Relaxed point defects in MoSiGe (P4/nmm)

Each is one defect in a periodic cell, named by the atoms that it adds and removes. Nearby atoms may have rearranged, and its site needn't be the most stable one. Unless it was free, the lattice is the bulk crystal's, which may come from another functional.

One interstitial H atom (Ge16HMo16Si16), relaxed in r2SCAN with the lattice free:
49
Lattice="-6.5306 -6.5349 0 -6.5306 6.5349 0 6.5306 0 -8.0237" pbc="T T T"
Si -0.812 -4.086 -7.394
Si -4.054 -0.802 -7.384
Si -0.835 -0.836 -7.384
Si 2.477 -0.836 -7.384
Si -4.077 2.449 -7.394
Si -0.839 2.449 -7.38
Si 2.481 2.449 -7.38
Si -0.835 5.733 -7.384
Mo -2.445 -2.453 -6.103
Mo 0.821 -2.454 -6.104
Mo -5.71 0.816 -6.104
Mo -2.444 0.815 -6.103
Mo 0.821 0.812 -6.115
Mo 4.086 0.815 -6.103
Mo -2.444 4.082 -6.103
Mo 0.821 4.085 -6.115
Ge -4.082 -4.086 -4.777
Ge -0.81 -4.086 -4.782
Ge -7.34 -0.823 -4.777
Ge -4.079 -0.823 -4.777
Ge -0.81 -0.814 -4.777
Ge 2.452 -0.814 -4.777
Ge -4.078 2.449 -4.782
Ge -0.806 2.449 -4.777
Ge -5.71 -2.455 -3.28
Ge -2.443 -2.453 -3.286
Ge -8.974 0.815 -3.286
Ge -5.71 0.803 -3.302
Ge -2.446 0.815 -3.286
Ge 0.821 0.817 -3.28
Ge -5.71 4.094 -3.302
Ge -2.446 4.082 -3.286
Mo -7.345 -4.086 -1.955
Mo -4.074 -4.086 -1.955
Mo -10.607 -0.82 -1.954
Mo -7.343 -0.818 -1.954
Mo -4.076 -0.818 -1.954
Mo -0.812 -0.82 -1.954
Mo -7.349 2.449 -1.96
Mo -4.071 2.449 -1.96
H -5.71 2.449 -1.099
Si -5.71 -5.709 -0.663
Si -8.972 -2.454 -0.666
Si -5.71 -2.464 -0.663
Si -2.447 -2.454 -0.666
Si -8.977 0.816 -0.666
Si -2.442 0.816 -0.666
Si -5.71 0.666 -0.63
Si -5.71 4.231 -0.63
